Relaxed crystal structures

LiBC7 (Pmmm), relaxed in r2SCAN:
{"group": "Pmmm", "cell": {"a": 5.039, "b": 8.733, "c": 3.837}, "sites": [["Li", "1c", 0, 0, 0.5], ["Li", "1h", 0.5, 0.5, 0.5], ["B", "2m", 0, 0.1684, 0], ["C", "4y", 0.2599, 0.0822, 0], ["C", "2o", 0.5, 0.1669, 0], ["C", "2o", 0.5, 0.3326, 0], ["C", "2m", 0, 0.3397, 0], ["C", "4y", 0.2501, 0.4177, 0]]}

LiBC8 (C2/m), relaxed in r2SCAN:
{"group": "C2/m", "cell": {"a": 13.069, "b": 7.531, "c": 7.634, "beta": 88.08}, "sites": [["Li", "2a", 0, 0, 0], ["Li", "4i", 0.3358, 0, 0.0058], ["Li", "2c", 0, 0, 0.5], ["B", "4i", 0.1114, 0, 0.2479], ["B", "4i", 0.4442, 0, 0.255], ["C", "4i", 0.2262, 0, 0.2496], ["C", "4i", 0.5594, 0, 0.2536], ["C", "4i", 0.7765, 0, 0.2522], ["C", "4i", 0.8882, 0, 0.2512], ["C", "8j", 0.1114, 0.3355, 0.2524], ["C", "8j", 0.2214, 0.3335, 0.2515], ["C", "8j", 0.4427, 0.333, 0.2506], ["C", "8j", 0.5529, 0.328, 0.2498], ["C", "8j", 0.7781, 0.3321, 0.2512], ["C", "8j", 0.8862, 0.3283, 0.2513]]}

NaBC7 (Pm), relaxed in r2SCAN:
{"group": "Pm", "cell": {"a": 4.374, "b": 7.567, "c": 9.101, "beta": 90.2}, "sites": [["Na", "1a", 0, 0, 0], ["Na", "1b", 0.4974, 0.5, 0.0045], ["Na", "1a", 0.0017, 0, 0.4866], ["B", "1a", 0.3489, 0, 0.2422], ["B", "1b", 0.849, 0.5, 0.2467], ["C", "1a", 0.6934, 0, 0.2422], ["C", "1b", 0.1935, 0.5, 0.2457], ["C", "2c", 0.3486, 0.3337, 0.2449], ["C", "2c", 0.6748, 0.3278, 0.2437], ["C", "2c", 0.8477, 0.1674, 0.2424], ["C", "2c", 0.1756, 0.1728, 0.2426], ["B", "1a", 0.6467, 0, 0.7446], ["C", "1a", 0.3022, 0, 0.7447], ["C", "1b", 0.1526, 0.5, 0.743], ["C", "1b", 0.8182, 0.5, 0.7428], ["C", "2c", 0.3197, 0.335, 0.7436], ["C", "2c", 0.6525, 0.3367, 0.7432], ["C", "2c", 0.8194, 0.1742, 0.7446], ["C", "2c", 0.1473, 0.1699, 0.7446]]}

NaBC6 (P-6), relaxed in r2SCAN:
{"group": "P-6", "cell": {"a": 6.704, "c": 9.221}, "sites": [["Na", "3j", 0.3728, 0.0582, 0], ["Na", "1b", 0, 0, 0.5], ["B", "2h", "1/3", "2/3", 0.2519], ["B", "2i", "2/3", "1/3", 0.2438], ["C", "6l", 0.234, 0.1948, 0.2469], ["C", "6l", 0.7658, 0.8052, 0.2491], ["C", "6l", 0.4698, 0.3819, 0.2445], ["C", "6l", 0.5297, 0.6185, 0.2497]]}

Na4B3C21 (Amm2), relaxed in r2SCAN:
{"group": "Amm2", "cell": {"a": 18.056, "b": 7.591, "c": 4.389}, "sites": [["Na", "4c", 0.1265, 0, 0], ["Na", "4c", 0.3753, 0, -0.0023], ["C", "2a", 0, 0, 0.3339], ["C", "2a", 0, 0, 0.6671], ["C", "4d", 0, 0.3332, 0.3335], ["C", "4d", 0, 0.3332, 0.6675], ["B", "4c", 0.2495, 0, 0.3482], ["C", "4c", 0.2494, 0, 0.6925], ["C", "8f", 0.2494, 0.3331, 0.3472], ["C", "8f", 0.2494, 0.3276, 0.6742], ["B", "2b", 0.5, 0, 0.648], ["C", "2b", 0.5, 0, 0.3036], ["C", "4e", 0.5, 0.3331, 0.6489], ["C", "4e", 0.5, 0.3276, 0.322]]}

KNa3B3C21 (Cm), relaxed in r2SCAN:
{"group": "Cm", "cell": {"a": 4.389, "b": 7.593, "c": 18.798, "beta": 89.66}, "sites": [["K", "2a", -0.014, 0, 0.1424], ["Na", "2a", 0.0065, 0, 0.4015], ["Na", "2a", 0, 0, 0.6413], ["Na", "2a", -0.0041, 0, 0.8802], ["C", "2a", 0.3259, 0, 0.0022], ["C", "2a", 0.659, 0, 0.0021], ["C", "4b", 0.3257, 0.3333, 0.0022], ["C", "4b", 0.6592, 0.3333, 0.0022], ["B", "2a", 0.3578, 0, 0.2805], ["C", "2a", 0.7024, 0, 0.281], ["C", "4b", 0.357, 0.3332, 0.281], ["C", "4b", 0.684, 0.3276, 0.2807], ["B", "2a", 0.6535, 0, 0.5215], ["C", "2a", 0.309, 0, 0.5215], ["C", "4b", 0.6544, 0.3331, 0.5215], ["C", "4b", 0.3274, 0.3277, 0.5215], ["B", "2a", 0.3477, 0, 0.7621], ["C", "2a", 0.6921, 0, 0.7622], ["C", "4b", 0.3467, 0.3331, 0.7622], ["C", "4b", 0.6737, 0.3276, 0.7622]]}

NaBC7 (P1), relaxed in r2SCAN:
{"group": "P1", "cell": {"a": 4.372, "b": 7.57, "c": 9.422, "alpha": 74.96, "beta": 89.53, "gamma": 90.01}, "sites": [["Na", "1a", 0, 0, 0], ["Na", "1a", 0.4923, 0.5048, 0.0018], ["Na", "1a", 0.0093, 0.1705, 0.4839], ["B", "1a", 0.3424, -0.0764, 0.2438], ["B", "1a", 0.8413, 0.426, 0.2409], ["C", "1a", 0.6866, -0.0759, 0.2427], ["C", "1a", 0.1866, 0.425, 0.2424], ["C", "1a", 0.3415, 0.2585, 0.2407], ["C", "1a", 0.3415, 0.5919, 0.2431], ["C", "1a", 0.6691, 0.253, 0.24], ["C", "1a", 0.6679, 0.598, 0.2415], ["C", "1a", 0.841, 0.0914, 0.2402], ["C", "1a", 0.8416, 0.7577, 0.2428], ["C", "1a", 0.1691, 0.0975, 0.2396], ["C", "1a", 0.1681, 0.7521, 0.2423], ["B", "1a", 0.6503, 0.0853, 0.7428], ["C", "1a", 0.306, 0.0854, 0.7425], ["C", "1a", 0.156, 0.5859, 0.7409], ["C", "1a", 0.8223, 0.586, 0.7407], ["C", "1a", 0.3236, 0.4206, 0.7417], ["C", "1a", 0.3236, 0.7508, 0.7413], ["C", "1a", 0.6561, 0.4224, 0.7414], ["C", "1a", 0.6561, 0.7493, 0.7409], ["C", "1a", 0.8232, 0.2594, 0.743], ["C", "1a", 0.8232, 0.9113, 0.7424], ["C", "1a", 0.1509, 0.2553, 0.7427], ["C", "1a", 0.1509, 0.9156, 0.7423]]}

KBC7 (Pm), relaxed in r2SCAN:
{"group": "Pm", "cell": {"a": 4.375, "b": 7.571, "c": 10.684, "beta": 89.71}, "sites": [["K", "1a", 0, 0, 0], ["K", "1b", 0.4922, 0.5, 0.0034], ["K", "1a", 0.0081, 0, 0.4863], ["B", "1a", 0.3724, 0, 0.2398], ["B", "1b", 0.8726, 0.5, 0.2445], ["C", "1a", 0.7173, 0, 0.2408], ["C", "1b", 0.2173, 0.5, 0.245], ["C", "2c", 0.3722, 0.3336, 0.2438], ["C", "2c", 0.6988, 0.3276, 0.2423], ["C", "2c", 0.8717, 0.1672, 0.241], ["C", "2c", 0.1993, 0.1729, 0.2405], ["B", "1a", 0.6384, 0, 0.7474], ["C", "1a", 0.2938, 0, 0.7473], ["C", "1b", 0.1438, 0.5, 0.7463], ["C", "1b", 0.8101, 0.5, 0.746], ["C", "2c", 0.3111, 0.3348, 0.7466], ["C", "2c", 0.6442, 0.3365, 0.7462], ["C", "2c", 0.811, 0.1743, 0.7475], ["C", "2c", 0.1387, 0.1698, 0.7472]]}

NaBC7 (Pmm2), relaxed in r2SCAN:
{"group": "Pmm2", "cell": {"a": 5.041, "b": 4.573, "c": 4.371}, "sites": [["Na", "1a", 0, 0, 0.016], ["B", "1b", 0, 0.5, 0.3684], ["C", "1b", 0, 0.5, 0.7119], ["C", "1d", 0.5, 0.5, 0.3625], ["C", "1d", 0.5, 0.5, 0.694], ["C", "2f", 0.2545, 0.5, 0.867], ["C", "2f", 0.2585, 0.5, 0.1956]]}

NaBC7 (P2/m), relaxed in r2SCAN:
{"group": "P2/m", "cell": {"a": 4.373, "b": 7.569, "c": 17.204, "beta": 95.37}, "sites": [["Na", "1a", 0, 0, 0], ["Na", "1e", 0.5, 0.5, 0], ["Na", "2m", 0.1012, 0, 0.2648], ["Na", "2n", 0.5969, 0.5, 0.2632], ["B", "2m", 0.3992, 0, 0.132], ["B", "2n", 0.8991, 0.5, 0.1322], ["C", "2m", 0.7436, 0, 0.1321], ["C", "2n", 0.2436, 0.5, 0.1322], ["C", "4o", 0.3983, 0.3331, 0.1322], ["C", "4o", 0.7253, 0.3277, 0.1322], ["C", "4o", 0.8984, 0.1668, 0.1321], ["C", "4o", 0.2253, 0.1722, 0.1321], ["B", "2m", 0.8026, 0, 0.3976], ["C", "2m", 0.4582, 0, 0.3968], ["C", "2n", 0.3089, 0.5, 0.3977], ["C", "2n", 0.9746, 0.5, 0.3979], ["C", "4o", 0.4754, 0.3344, 0.3974], ["C", "4o", 0.8092, 0.3361, 0.3974], ["C", "4o", 0.9756, 0.174, 0.3965], ["C", "4o", 0.3029, 0.1694, 0.397]]}
